Relaxed structures: Zn0.25Mg0.75S0.8125Se0.1875/Ge on Ge(110)

Each layer is strained to the substrate's lattice, and an alloy is one quasirandom cell.

Bulk Zn0.25Mg0.75S0.8125Se0.1875, strained in its (110) plane (12 Mg, 13 S, 3 Se and 4 Zn atoms), relaxed in r2SCAN+rVV10:
32
Lattice="7.9903 0 0 0 11.3 0 0 0 7.9504" pbc="T T T"
Zn 0.014 0.03 1.022
S 6.077 4.288 1.02
Zn 7.953 5.712 1.014
S 1.98 9.998 1.022
S 6.007 10.019 1.027
Se 1.93 4.239 1.066
Mg 4.054 5.637 1.067
Zn 3.977 11.289 1.059
S 0.034 1.402 2.932
S 3.94 1.412 2.936
S 7.978 7.057 2.937
Zn 1.97 2.731 3.001
Mg 5.996 2.795 2.952
S 4 7.103 2.993
Mg 1.983 8.487 2.952
Mg 5.999 8.501 2.953
Mg 0.002 0.023 4.944
S 1.977 4.149 4.892
Mg 0.002 5.625 4.942
Mg 3.993 5.565 4.888
S 1.962 9.878 4.949
S 6.028 9.891 4.945
Mg 3.993 11.22 4.888
S 6.013 4.192 4.955
Mg 1.94 2.794 6.927
Se 3.993 7.077 6.942
S 7.987 1.336 7.01
Se 4.021 1.358 6.992
Mg 6.077 2.85 6.997
S 7.985 7.032 7.004
Mg 1.93 8.55 6.989
Mg 6.052 8.559 6.987

A superlattice of the two layers (64 Ge, 24 Mg, 26 S, 6 Se and 8 Zn atoms), relaxed in r2SCAN:
128
Lattice="7.9903 0 0 0 11.3 0 0 0 31.8814" pbc="T T T"
S 6.076 4.114 1.006
Zn 7.937 5.64 0.983
S 1.998 9.85 0.989
S 5.99 9.874 0.992
Zn 0.017 11.249 0.953
Zn 3.976 11.262 0.955
Se 1.924 4.095 1.091
Mg 4.064 5.519 1.075
Mg 6.016 2.556 2.929
Mg 1.981 8.258 2.903
Mg 6.005 8.286 2.91
S 0.047 1.184 2.985
S 3.946 1.22 2.972
Zn 1.973 2.507 3.001
S 4.004 6.902 3.05
S 7.976 6.86 3.003
S 1.971 3.953 4.87
S 6.015 3.99 4.907
Mg 3.989 5.348 4.916
S 1.968 9.652 4.903
S 6.018 9.683 4.898
Mg 3.983 11.01 4.884
Mg 0.002 5.422 4.965
Mg 0.009 11.077 4.959
Mg 1.93 2.564 6.875
Mg 6.072 2.634 6.93
Se 3.999 6.873 6.945
Mg 1.927 8.321 6.937
Mg 6.058 8.35 6.935
Se 4.016 1.148 6.972
S 7.978 1.12 6.991
S 7.981 6.827 6.994
Se 1.938 4.021 8.947
S 6.074 4.063 8.898
Zn 7.952 5.478 8.924
S 1.978 9.767 8.908
S 6.007 9.794 8.919
Zn 0.015 11.103 8.938
Mg 4.062 5.422 8.996
Zn 3.973 11.055 8.97
S 3.946 1.183 10.841
Mg 6.013 2.542 10.796
S 7.977 6.829 10.841
Mg 1.98 8.239 10.813
Mg 6.009 8.269 10.827
S 0.044 1.16 10.854
Zn 1.973 2.498 10.862
S 4.006 6.876 10.933
S 1.971 3.926 12.73
S 6.013 3.971 12.76
Mg 3.983 5.304 12.801
Mg 0.006 5.379 12.818
S 1.967 9.645 12.789
S 6.017 9.682 12.793
Mg 3.978 10.999 12.793
Mg 0.012 11.074 12.871
Mg 1.928 2.703 14.834
Mg 6.06 2.708 14.837
Mg 1.923 8.34 14.838
Mg 6.063 8.343 14.825
Se 3.994 1.218 14.868
S 7.989 1.201 14.903
S -0.001 6.819 14.863
Se 3.992 6.848 14.862
Ge 1.984 4.336 16.848
Ge 6.007 9.972 16.849
Ge 6.004 4.333 16.855
Ge 1.982 9.976 16.853
Ge 7.988 5.743 17.041
Ge 3.996 0.039 17.08
Ge 7.988 0.086 17.051
Ge 3.994 5.698 17.084
Ge 3.995 1.666 18.92
Ge 7.989 1.671 18.926
Ge 1.993 3.079 18.939
Ge 5.995 3.08 18.946
Ge 0 7.324 18.924
Ge 3.994 7.32 18.926
Ge 1.994 8.731 18.949
Ge 5.995 8.73 18.947
Ge 3.995 0.236 20.919
Ge 7.989 0.224 20.912
Ge 2.002 4.465 20.948
Ge 0 5.872 20.912
Ge 3.994 5.885 20.92
Ge 5.988 4.467 20.954
Ge 2.001 10.119 20.955
Ge 5.989 10.119 20.951
Ge -0.001 1.644 22.911
Ge 3.996 1.645 22.921
Ge 1.998 3.055 22.945
Ge 0 7.297 22.913
Ge 3.995 7.301 22.919
Ge 5.993 8.712 22.949
Ge 5.993 3.058 22.952
Ge 1.997 8.711 22.952
Ge 0 0.237 24.914
Ge 3.996 0.232 24.919
Ge 1.999 4.472 24.939
Ge 5.993 4.474 24.947
Ge 0.002 5.883 24.915
Ge 3.995 5.883 24.91
Ge 1.996 10.12 24.953
Ge 5.995 10.119 24.95
Ge 3.994 1.649 26.911
Ge 0.002 1.661 26.902
Ge 2.002 3.071 26.946
Ge 0.003 7.284 26.92
Ge 3.994 7.279 26.911
Ge 2.001 8.698 26.949
Ge 5.992 8.69 26.943
Ge 5.99 3.066 26.951
Ge 4.001 0.244 28.905
Ge 7.987 0.246 28.883
Ge 0 5.905 28.94
Ge 3.996 5.923 28.942
Ge 1.993 10.139 28.934
Ge 6 10.137 28.92
Ge 2.003 4.492 28.953
Ge 5.989 4.493 28.954
Ge 1.992 2.878 30.811
Ge 6.008 2.91 30.839
Ge 5.988 8.623 30.847
Ge 1.996 8.604 30.85
Ge 4.004 1.503 30.992
Ge 7.989 1.479 30.976
Ge 3.999 7.212 31.019
Ge 7.98 7.195 31.019
